Relaxed structures from a DFT study of Sb on Al's site at the 1/2⟨110⟩ edge dislocation in Al (Fm-3m)

They can include metastable forms and reference structures, such as a clean host or a free molecule. Learned potentials proposed many of the starting structures, and made any amorphous part.

The defect in the dipole's cell (Al743Sb), relaxed in PBEsol with the first 502 atoms held:
744
Lattice="44.2214 0 0 0.0733 27.8419 2.4589 0 0 9.8355" pbc="T T T"
Al 5.705 1.381 0.748
Al 17.616 1.38 0.744
Al 8.663 1.494 0.717
Al 11.652 1.538 0.703
Al 14.649 1.497 0.713
Al 41.128 0.952 0.814
Al 44.054 1.094 0.795
Al 2.763 1.239 0.775
Al 20.571 1.227 0.774
Al 29.549 7.71 0.784
Al 32.38 7.662 0.786
Al 35.214 7.672 0.785
Al 38.047 7.735 0.78
Al 26.724 7.805 0.781
Al 40.875 7.838 0.775
Al 23.913 7.932 0.781
Al 43.688 7.966 0.775
Al 2.254 8.104 0.787
Al 21.132 8.079 0.795
Al 18.395 8.247 0.841
Al 4.997 8.258 0.827
Al 7.69 8.405 0.917
Al 15.707 8.394 0.939
Al 10.361 8.413 1.019
Al 13.035 8.398 1.031
Al 7.086 3.719 1.524
Al 16.238 3.718 1.517
Al 10.112 3.793 1.476
Al 13.195 3.79 1.47
Al 39.597 3.172 1.621
Al 42.499 3.298 1.605
Al 1.188 3.435 1.587
Al 22.164 3.411 1.589
Al 4.118 3.578 1.564
Al 19.221 3.568 1.561
Al 30.992 10.008 1.591
Al 33.796 9.988 1.591
Al 36.602 10.023 1.591
Al 28.193 10.083 1.593
Al 39.405 10.11 1.591
Al 25.406 10.202 1.598
Al 42.198 10.234 1.595
Al 0.751 10.38 1.605
Al 22.637 10.352 1.61
Al 3.505 10.539 1.625
Al 19.889 10.521 1.634
Al 41.995 17.297 1.618
Al 0.529 17.454 1.637
Al 3.306 17.599 1.646
Al 20.097 17.596 1.641
Al 6.101 17.719 1.649
Al 17.312 17.719 1.646
Al 8.904 17.8 1.65
Al 11.71 17.828 1.65
Al 14.514 17.8 1.649
Al 6.241 10.697 1.658
Al 17.155 10.689 1.668
Al 8.977 10.79 1.696
Al 11.7 10.8 1.716
Al 14.421 10.78 1.704
Al 11.655 6.036 2.095
Al 8.524 6.027 2.199
Al 14.783 6.018 2.173
Al 5.454 5.922 2.335
Al 17.883 5.912 2.322
Al 32.364 5.342 2.441
Al 29.497 5.393 2.436
Al 35.23 5.352 2.439
Al 38.097 5.42 2.431
Al 26.625 5.492 2.425
Al 40.967 5.527 2.42
Al 23.745 5.62 2.411
Al 43.842 5.652 2.407
Al 2.512 5.784 2.388
Al 20.845 5.761 2.386
Al 37.968 12.394 2.403
Al 40.745 12.508 2.413
Al 24.095 12.63 2.425
Al 43.51 12.657 2.426
Al 2.047 12.819 2.445
Al 21.346 12.799 2.448
Al 1.468 26.739 2.443
Al 4.394 26.88 2.424
Al 19.069 26.879 2.423
Al 7.321 27.003 2.404
Al 16.133 27.007 2.401
Al 4.802 12.976 2.467
Al 18.598 12.964 2.473
Al 7.563 13.094 2.491
Al 10.326 13.146 2.512
Al 13.083 13.143 2.515
Al 15.841 13.085 2.497
Al 43.249 19.729 2.456
Al 1.818 19.867 2.466
Al 4.633 19.992 2.464
Al 18.784 19.995 2.46
Al 7.463 20.091 2.46
Al 10.297 20.148 2.455
Al 13.13 20.15 2.454
Al 15.961 20.096 2.456
Al 42.76 26.595 2.463
Al 1.297 1.166 3.244
Al 4.233 1.311 3.221
Al 19.095 1.305 3.219
Al 7.181 1.444 3.191
Al 16.135 1.446 3.186
Al 10.153 1.526 3.166
Al 13.155 1.528 3.164
Al 30.964 7.679 3.245
Al 33.797 7.66 3.245
Al 36.631 7.697 3.241
Al 28.135 7.753 3.241
Al 39.463 7.782 3.236
Al 25.316 7.866 3.239
Al 42.284 7.9 3.233
Al 0.865 8.034 3.237
Al 22.517 8.003 3.244
Al 42.077 14.936 3.246
Al 42.591 1.023 3.263
Al 3.632 8.179 3.261
Al 19.757 8.16 3.271
Al 6.349 8.34 3.325
Al 17.047 8.333 3.343
Al 0.611 15.098 3.266
Al 20.027 15.244 3.281
Al 3.373 15.255 3.282
Al 6.145 15.385 3.292
Al 17.263 15.379 3.293
Al 8.927 15.467 3.3
Al 11.709 15.494 3.305
Al 14.488 15.464 3.302
Al 0.233 22.114 3.297
Al 3.112 22.243 3.283
Al 5.983 22.359 3.272
Al 8.851 22.444 3.263
Al 14.583 22.448 3.261
Al 17.453 22.364 3.269
Al 11.717 22.477 3.258
Al 9.027 8.428 3.433
Al 11.697 8.394 3.499
Al 14.37 8.41 3.452
Al 11.652 3.796 3.923
Al 2.65 3.506 4.036
Al 20.697 3.488 4.035
Al 17.735 3.647 4
Al 5.596 3.651 4.005
Al 8.59 3.769 3.958
Al 14.726 3.768 3.95
Al 32.394 9.991 4.05
Al 35.199 9.999 4.049
Al 38.005 10.061 4.05
Al 38.147 3.118 4.088
Al 41.047 3.233 4.072
Al 23.627 3.337 4.059
Al 43.952 3.366 4.055
Al 29.592 10.04 4.051
Al 26.798 10.138 4.054
Al 40.803 10.168 4.051
Al 24.019 10.274 4.062
Al 43.587 10.305 4.057
Al 21.261 10.434 4.079
Al 2.13 10.458 4.072
Al 4.874 10.62 4.099
Al 18.521 10.609 4.109
Al 15.787 10.747 4.146
Al 7.609 10.757 4.136
Al 43.371 17.377 4.088
Al 1.915 17.529 4.102
Al 4.702 17.663 4.107
Al 18.706 17.662 4.103
Al 7.502 17.765 4.108
Al 10.307 17.821 4.109
Al 13.113 17.821 4.108
Al 15.914 17.766 4.107
Al 42.873 24.327 4.119
Al 1.567 24.467 4.101
Al 4.472 24.598 4.084
Al 18.979 24.6 4.082
Al 7.372 24.71 4.068
Al 16.072 24.715 4.065
Al 10.271 24.779 4.057
Al 13.17 24.782 4.056
Al 10.341 10.801 4.169
Al 13.059 10.794 4.173
Al 10.096 6.039 4.586
Al 13.213 6.032 4.57
Al 6.968 5.985 4.738
Al 16.353 5.978 4.715
Al 19.376 5.836 4.822
Al 3.973 5.853 4.828
Al 11.724 27.094 4.846
Al 33.797 5.339 4.899
Al 28.062 5.438 4.89
Al 36.663 5.38 4.894
Al 39.532 5.47 4.885
Al 25.187 5.554 4.878
Al 42.403 5.588 4.873
Al 1.063 5.718 4.858
Al 22.299 5.689 4.859
Al 39.358 12.445 4.867
Al 42.129 12.58 4.878
Al 0.669 12.738 4.894
Al 22.72 12.714 4.894
Al 3.424 12.899 4.914
Al 19.973 12.884 4.919
Al 6.181 13.042 4.938
Al 17.221 13.032 4.944
Al 0.419 19.799 4.922
Al 3.223 19.931 4.925
Al 6.047 20.046 4.921
Al 17.374 20.05 4.917
Al 8.88 20.126 4.916
Al 14.546 20.129 4.914
Al 11.713 20.156 4.913
Al 41.292 26.522 4.933
Al 44.226 26.667 4.911
Al 2.931 26.811 4.892
Al 5.857 26.946 4.872
Al 17.601 26.947 4.871
Al 8.787 27.05 4.854
Al 14.664 27.054 4.852
Al 8.945 13.128 4.961
Al 14.462 13.121 4.967
Al 11.705 13.151 4.976
Al 8.663 1.494 5.635
Al 11.652 1.538 5.621
Al 14.649 1.497 5.631
Al 41.128 0.952 5.732
Al 44.054 1.094 5.713
Al 2.763 1.239 5.692
Al 20.571 1.227 5.692
Al 5.705 1.381 5.666
Al 17.616 1.38 5.662
Al 29.549 7.71 5.702
Al 32.38 7.662 5.704
Al 35.214 7.672 5.702
Al 38.047 7.735 5.698
Al 26.724 7.805 5.698
Al 40.875 7.838 5.693
Al 23.913 7.932 5.698
Al 43.688 7.966 5.693
Al 2.254 8.104 5.704
Al 21.132 8.079 5.712
Al 4.997 8.258 5.745
Al 40.7 14.858 5.694
Al 43.454 15.017 5.716
Al 1.99 15.178 5.734
Al 21.405 15.164 5.73
Al 4.758 15.325 5.746
Al 18.647 15.317 5.747
Al 1.674 22.179 5.749
Al 4.548 22.304 5.736
Al 18.89 22.308 5.734
Al 7.418 22.407 5.726
Al 16.018 22.412 5.723
Al 10.284 22.468 5.719
Al 13.15 22.47 5.718
Al 18.395 8.247 5.759
Al 7.69 8.405 5.835
Al 7.536 15.433 5.756
Al 15.876 15.428 5.757
Al 10.318 15.488 5.762
Al 13.099 15.486 5.763
Al 43.008 22.048 5.767
Al 10.361 8.413 5.937
Al 13.035 8.397 5.948
Al 15.707 8.394 5.856
Al 7.086 3.719 6.442
Al 16.238 3.718 6.435
Al 10.112 3.792 6.393
Al 13.195 3.789 6.388
Al 39.597 3.172 6.539
Al 42.499 3.298 6.522
Al 1.188 3.435 6.505
Al 22.164 3.411 6.507
Al 4.118 3.578 6.481
Al 19.221 3.568 6.479
Al 30.992 10.008 6.509
Al 33.796 9.988 6.508
Al 36.602 10.023 6.508
Al 28.193 10.083 6.511
Al 39.405 10.11 6.509
Al 25.406 10.202 6.516
Al 42.198 10.234 6.512
Al 0.751 10.38 6.522
Al 22.637 10.352 6.528
Al 3.505 10.539 6.543
Al 41.995 17.297 6.536
Al 5.922 24.658 6.534
Al 17.525 24.662 6.532
Al 8.822 24.752 6.52
Al 11.72 24.79 6.514
Al 14.621 24.756 6.518
Al 19.889 10.521 6.552
Al 6.241 10.697 6.576
Al 17.155 10.689 6.586
Al 8.977 10.79 6.614
Al 11.7 10.8 6.634
Al 14.421 10.78 6.622
Al 0.529 17.454 6.555
Al 3.306 17.599 6.564
Al 20.097 17.596 6.559
Al 6.101 17.719 6.567
Al 17.312 17.719 6.564
Al 8.904 17.8 6.567
Al 11.71 17.828 6.567
Al 14.514 17.8 6.566
Al 0.112 24.398 6.568
Al 3.02 24.534 6.551
Al 11.655 6.036 7.013
Al 8.525 6.027 7.116
Al 14.782 6.018 7.09
Al 17.883 5.912 7.24
Al 38.097 5.42 7.349
Al 26.625 5.492 7.343
Al 40.967 5.527 7.338
Al 23.745 5.62 7.328
Al 43.842 5.652 7.325
Al 2.512 5.784 7.306
Al 20.845 5.761 7.304
Al 5.454 5.922 7.253
Al 37.968 12.394 7.321
Al 40.745 12.508 7.331
Al 24.095 12.63 7.343
Al 43.51 12.657 7.344
Al 4.394 26.88 7.342
Al 19.069 26.879 7.341
Al 7.321 27.003 7.321
Al 16.133 27.007 7.319
Al 10.255 27.081 7.307
Al 13.195 27.084 7.307
Al 32.364 5.342 7.358
Al 29.497 5.393 7.354
Al 35.23 5.352 7.356
Al 2.047 12.819 7.362
Al 21.346 12.799 7.365
Al 4.802 12.976 7.385
Al 18.598 12.964 7.391
Al 7.563 13.094 7.408
Al 10.326 13.146 7.43
Al 13.083 13.143 7.433
Al 15.841 13.085 7.415
Al 43.249 19.729 7.374
Al 1.818 19.867 7.383
Al 4.633 19.992 7.382
Al 18.784 19.995 7.377
Al 7.463 20.091 7.377
Al 10.297 20.148 7.373
Al 13.13 20.15 7.372
Al 15.961 20.096 7.374
Al 42.76 26.595 7.38
Al 1.468 26.739 7.361
Al 4.233 1.311 8.139
Al 19.095 1.305 8.136
Al 7.181 1.444 8.108
Al 16.135 1.446 8.104
Al 10.153 1.526 8.083
Al 13.154 1.528 8.081
Al 42.591 1.023 8.18
Al 1.297 1.166 8.161
Al 30.964 7.68 8.162
Al 33.797 7.66 8.162
Al 36.631 7.697 8.159
Al 28.135 7.753 8.158
Al 39.463 7.782 8.153
Al 25.316 7.866 8.156
Al 42.284 7.9 8.15
Al 0.865 8.034 8.155
Al 22.518 8.003 8.161
Al 3.632 8.179 8.178
Al 19.757 8.159 8.188
Al 6.349 8.34 8.242
Al 42.077 14.936 8.164
Al 0.611 15.098 8.184
Al 20.027 15.244 8.198
Al 3.373 15.255 8.199
Al 6.145 15.385 8.21
Al 17.263 15.379 8.211
Al 8.927 15.467 8.218
Al 11.709 15.494 8.223
Al 14.488 15.464 8.22
Al 0.233 22.114 8.215
Al 3.112 22.243 8.201
Al 5.983 22.359 8.19
Al 8.851 22.444 8.18
Al 14.583 22.448 8.178
Al 17.453 22.364 8.187
Al 11.717 22.477 8.176
Al 17.047 8.334 8.26
Al 9.026 8.428 8.35
Al 11.697 8.394 8.416
Al 14.37 8.41 8.369
Al 11.652 3.796 8.841
Al 17.735 3.647 8.917
Al 5.597 3.651 8.922
Al 8.59 3.769 8.875
Al 14.726 3.768 8.867
Al 38.147 3.118 9.005
Al 41.047 3.233 8.989
Al 23.627 3.337 8.976
Al 43.952 3.366 8.972
Al 2.649 3.506 8.953
Al 20.697 3.488 8.953
Al 29.592 10.04 8.968
Al 32.394 9.991 8.967
Al 35.199 9.999 8.967
Al 26.798 10.138 8.971
Al 38.005 10.061 8.967
Al 40.803 10.168 8.969
Al 24.019 10.274 8.979
Al 43.587 10.305 8.975
Al 21.261 10.434 8.996
Al 2.13 10.458 8.99
Al 4.874 10.62 9.017
Al 18.522 10.609 9.026
Al 43.371 17.377 9.005
Al 1.915 17.529 9.019
Al 4.702 17.663 9.024
Al 18.706 17.662 9.021
Al 7.502 17.765 9.025
Al 10.307 17.821 9.026
Al 13.113 17.821 9.025
Al 15.914 17.766 9.024
Al 42.874 24.327 9.037
Al 1.567 24.467 9.018
Al 4.472 24.598 9.001
Al 18.979 24.6 8.999
Al 7.372 24.71 8.985
Al 16.072 24.715 8.983
Al 10.271 24.779 8.975
Al 13.17 24.782 8.974
Al 15.787 10.747 9.063
Al 7.609 10.757 9.053
Al 10.341 10.801 9.086
Al 13.059 10.794 9.09
Al 10.095 6.039 9.503
Al 13.213 6.032 9.488
Al 16.352 5.978 9.631
Al 19.376 5.836 9.739
Al 3.973 5.853 9.745
Al 6.968 5.985 9.654
Al 33.797 5.339 9.816
Al 28.062 5.438 9.807
Al 36.663 5.38 9.811
Al 39.532 5.47 9.802
Al 25.187 5.554 9.795
Al 42.403 5.588 9.79
Al 1.063 5.718 9.775
Al 22.299 5.689 9.777
Al 39.358 12.445 9.784
Al 42.129 12.58 9.795
Al 0.669 12.738 9.811
Al 22.72 12.714 9.812
Al 3.424 12.899 9.832
Al 19.973 12.884 9.837
Al 0.419 19.799 9.839
Al 3.223 19.932 9.842
Al 6.047 20.046 9.838
Al 17.374 20.05 9.834
Al 8.88 20.126 9.833
Al 14.546 20.129 9.831
Al 11.713 20.156 9.83
Al 44.226 26.667 9.828
Al 2.931 26.811 9.81
Al 5.857 26.946 9.79
Al 17.601 26.948 9.788
Al 8.787 27.05 9.771
Al 11.724 27.094 9.764
Al 14.664 27.054 9.77
Al 6.181 13.042 9.855
Al 17.221 13.032 9.861
Al 8.945 13.128 9.878
Al 14.462 13.122 9.884
Al 11.705 13.151 9.893
Al 41.292 26.522 9.85
Al 40.7 14.858 10.611
Al 43.454 15.017 10.633
Al 21.405 15.164 10.648
Al 7.418 22.407 10.643
Al 16.018 22.412 10.64
Al 10.284 22.468 10.636
Al 13.15 22.47 10.635
Al 1.99 15.178 10.651
Al 4.758 15.325 10.664
Al 18.647 15.317 10.664
Al 7.536 15.433 10.673
Al 15.876 15.428 10.674
Al 10.318 15.488 10.68
Al 13.099 15.486 10.681
Al 43.008 22.048 10.684
Al 1.674 22.179 10.666
Al 4.548 22.304 10.654
Al 18.89 22.308 10.651
Al 17.525 24.662 11.449
Al 8.822 24.751 11.437
Al 11.72 24.79 11.431
Al 14.621 24.756 11.435
Al 0.112 24.398 11.485
Al 3.02 24.534 11.468
Al 5.922 24.658 11.452
Al 10.255 27.081 12.225
Al 13.195 27.084 12.224
Al 32.333 0.713 0.832
Al 29.405 0.78 0.821
Al 35.286 0.76 0.842
Al 38.211 0.839 0.831
Al 26.45 0.93 0.812
Al 23.514 1.075 0.795
Al 31.067 16.981 1.545
Al 33.79 16.985 1.539
Al 30.901 3.048 1.63
Al 33.796 3.025 1.635
Al 28.002 3.135 1.619
Al 36.7 3.083 1.633
Al 25.086 3.27 1.607
Al 36.52 17.021 1.564
Al 28.327 17.083 1.578
Al 39.253 17.142 1.595
Al 25.602 17.273 1.61
Al 22.858 17.441 1.63
Al 32.454 19.374 2.249
Al 29.768 19.341 2.329
Al 35.117 19.35 2.284
Al 32.404 12.317 2.399
Al 35.187 12.327 2.4
Al 29.624 12.37 2.404
Al 26.853 12.478 2.412
Al 37.786 19.429 2.368
Al 27.099 19.553 2.407
Al 40.492 19.579 2.43
Al 24.361 19.714 2.447
Al 22.002 26.731 2.442
Al 21.587 19.864 2.46
Al 30.901 26.254 2.491
Al 33.945 26.305 2.527
Al 27.881 26.444 2.489
Al 36.899 26.357 2.51
Al 39.834 26.461 2.485
Al 24.94 26.581 2.46
Al 22.044 1.15 3.244
Al 31.034 14.67 3.203
Al 33.793 14.652 3.194
Al 36.559 14.688 3.208
Al 28.275 14.761 3.22
Al 39.321 14.79 3.226
Al 25.522 14.907 3.239
Al 30.87 0.741 3.279
Al 33.803 0.719 3.294
Al 27.933 0.845 3.272
Al 36.747 0.791 3.297
Al 39.672 0.893 3.282
Al 24.985 0.998 3.263
Al 22.778 15.079 3.262
Al 26.091 21.963 3.324
Al 41.569 21.977 3.32
Al 23.196 22.109 3.295
Al 20.32 22.245 3.28
Al 38.63 21.85 3.378
Al 29.09 21.798 3.481
Al 35.614 21.76 3.509
Al 32.506 21.76 3.641
Al 29.702 17.044 4.025
Al 32.425 17.005 3.997
Al 35.154 16.99 4.01
Al 37.887 17.072 4.039
Al 32.349 3.024 4.094
Al 35.245 3.043 4.093
Al 29.452 3.082 4.085
Al 26.547 3.197 4.072
Al 26.967 17.18 4.053
Al 40.622 17.218 4.067
Al 24.233 17.357 4.08
Al 21.479 17.521 4.096
Al 27.743 24.158 4.15
Al 39.953 24.189 4.141
Al 24.803 24.319 4.121
Al 21.885 24.463 4.098
Al 30.83 23.973 4.161
Al 34.025 24.02 4.216
Al 37.007 24.079 4.184
Al 31.111 19.429 4.708
Al 33.785 19.365 4.71
Al 28.435 19.443 4.839
Al 36.451 19.371 4.785
Al 30.932 5.357 4.898
Al 31.013 12.336 4.86
Al 33.796 12.316 4.856
Al 28.236 12.418 4.865
Al 36.579 12.353 4.86
Al 25.471 12.551 4.876
Al 39.133 19.503 4.864
Al 25.732 19.632 4.89
Al 41.864 19.654 4.906
Al 22.979 19.792 4.916
Al 20.188 19.932 4.919
Al 29.405 26.331 4.93
Al 32.404 26.251 4.946
Al 26.42 26.501 4.936
Al 23.474 26.655 4.911
Al 20.535 26.807 4.892
Al 35.417 26.318 4.984
Al 38.365 26.404 4.957
Al 29.402 0.784 5.739
Al 38.209 0.837 5.75
Al 26.461 0.919 5.725
Al 23.515 1.073 5.713
Al 29.654 14.706 5.668
Al 32.414 14.653 5.651
Al 35.176 14.661 5.658
Al 37.941 14.732 5.676
Al 26.897 14.828 5.687
Al 24.15 14.993 5.71
Al 21.757 22.179 5.746
Al 32.336 0.715 5.753
Al 35.275 0.747 5.755
Al 27.556 21.879 5.809
Al 40.107 21.913 5.8
Al 24.643 22.038 5.764
Al 37.121 21.801 5.898
Al 30.802 21.79 6.037
Al 34.078 21.76 6.004
Al 28.001 3.136 6.537
Al 36.698 3.079 6.55
Al 25.088 3.266 6.523
Al 31.066 17.018 6.459
Al 33.788 16.988 6.457
Al 36.519 17.023 6.483
Al 28.334 17.101 6.498
Al 39.253 17.142 6.513
Al 25.603 17.271 6.527
Al 22.86 17.441 6.548
Al 20.431 24.535 6.549
Al 30.901 3.043 6.551
Al 33.797 3.026 6.553
Al 32.436 23.998 6.615
Al 29.273 24.066 6.581
Al 38.483 24.127 6.619
Al 26.282 24.239 6.596
Al 41.418 24.259 6.589
Al 23.343 24.39 6.567
Al 35.508 24.045 6.667
Al 32.439 19.397 7.148
Al 29.783 19.405 7.237
Al 35.107 19.359 7.197
Al 32.404 12.317 7.314
Al 35.189 12.325 7.317
Al 29.623 12.369 7.319
Al 26.851 12.476 7.328
Al 37.781 19.431 7.287
Al 27.092 19.544 7.324
Al 40.49 19.58 7.348
Al 24.36 19.715 7.364
Al 21.588 19.865 7.378
Al 30.902 26.305 7.379
Al 33.904 26.276 7.43
Al 27.919 26.414 7.393
Al 36.894 26.353 7.43
Al 39.831 26.46 7.403
Al 24.947 26.577 7.381
Al 22.005 26.731 7.36
Al 33.799 14.642 8.11
Al 31.035 14.665 8.112
Al 36.559 14.69 8.127
Al 28.27 14.752 8.134
Al 39.321 14.791 8.144
Al 30.869 0.728 8.208
Al 33.805 0.721 8.211
Al 27.932 0.848 8.189
Al 36.746 0.79 8.211
Al 39.673 0.893 8.199
Al 24.986 0.998 8.177
Al 22.043 1.15 8.162
Al 25.522 14.908 8.156
Al 22.777 15.078 8.18
Al 26.08 21.961 8.237
Al 41.568 21.977 8.237
Al 23.194 22.111 8.214
Al 20.32 22.245 8.198
Al 29.012 21.813 8.272
Al 38.63 21.852 8.298
Al 32.575 21.788 8.419
Al 35.595 21.77 8.42
Al 29.694 17.011 8.931
Al 32.436 16.968 8.906
Al 35.152 16.999 8.927
Al 32.349 3.025 9.01
Al 35.246 3.045 9.011
Al 29.452 3.083 9.002
Al 26.545 3.199 8.989
Al 37.885 17.075 8.956
Al 26.967 17.183 8.971
Al 40.621 17.219 8.984
Al 24.233 17.358 8.998
Al 21.48 17.521 9.013
Al 30.837 24.058 8.966
Al 24.811 24.315 9.036
Al 21.885 24.465 9.016
Al 33.981 24.029 9.134
Al 36.997 24.075 9.098
Al 27.778 24.159 9.06
Al 39.954 24.191 9.061
Al 31.117 19.286 9.638
Al 33.769 19.389 9.621
Al 28.44 19.444 9.742
Al 36.44 19.378 9.702
Al 30.931 5.361 9.814
Al 31.014 12.336 9.774
Al 33.798 12.313 9.774
Al 28.235 12.415 9.783
Al 36.58 12.352 9.778
Al 25.471 12.549 9.794
Al 39.129 19.504 9.78
Al 25.731 19.631 9.809
Al 41.863 19.653 9.824
Al 22.979 19.792 9.833
Al 20.187 19.931 9.837
Al 26.428 26.497 9.845
Al 23.474 26.654 9.828
Al 20.535 26.807 9.809
Al 29.411 26.334 9.86
Al 32.396 26.251 9.885
Al 35.41 26.313 9.893
Al 38.366 26.402 9.875
Al 32.416 14.643 10.57
Al 29.653 14.695 10.585
Al 35.177 14.66 10.576
Al 37.941 14.732 10.593
Al 26.894 14.824 10.604
Al 24.151 14.994 10.628
Al 27.531 21.877 10.727
Al 40.108 21.912 10.719
Al 24.64 22.037 10.682
Al 21.755 22.178 10.664
Al 37.122 21.8 10.809
Sb 30.802 21.87 10.818
Al 34.094 21.753 10.957
Al 38.483 24.127 11.535
Al 26.261 24.243 11.508
Al 41.421 24.258 11.507
Al 23.341 24.39 11.483
Al 20.429 24.535 11.467
Al 32.537 24.04 11.628
Al 35.526 24.047 11.58
Al 29.178 24.123 11.564
